Relaxed surfaces of Mg2GeO4 (C2/m)

Miller indices refer to the conventional cell with roughly a = 10.9 Å, b = 3.0 Å, c = 4.9 Å, beta = 110.2°. A slab's termination, or an adsorbate's site, needn't be the most stable one. Unless it was free, the lattice is the bulk crystal's, which may come from another functional.

A (11-1) slab (4 Ge, 8 Mg and 16 O atoms), relaxed in r2SCAN:
28
Lattice="5.6606 0 0 2.5456 5.2558 0 0 0 23.5062" pbc="T T F"
O 4.48 1.334 7.373
O 7.012 3.861 7.37
Mg 2.686 2.267 7.559
Mg 5.459 2.931 8.013
Ge 7.988 5.219 8.046
O 3.69 3.909 8.158
O 1.221 1.335 8.515
O 5.189 0.033 9.879
O 5.336 2.762 10.039
Mg 3.57 3.658 10.149
Ge 0.861 1.42 10.436
Mg 6.284 4.331 10.727
O 4.499 5.254 10.831
O 2.101 2.751 11.081
O 6.075 1.449 12.426
O 6.222 4.202 12.675
Mg 4.438 5.125 12.78
Ge 1.655 2.78 13.07
Mg 4.606 0.542 13.357
O 2.84 1.438 13.468
O 2.987 4.167 13.627
O 6.955 2.865 14.991
O 4.486 0.291 15.349
Mg 2.717 1.269 15.493
Ge 2.734 4.237 15.461
Mg 5.49 1.933 15.947
O 1.164 0.339 16.136
O 3.696 2.866 16.134
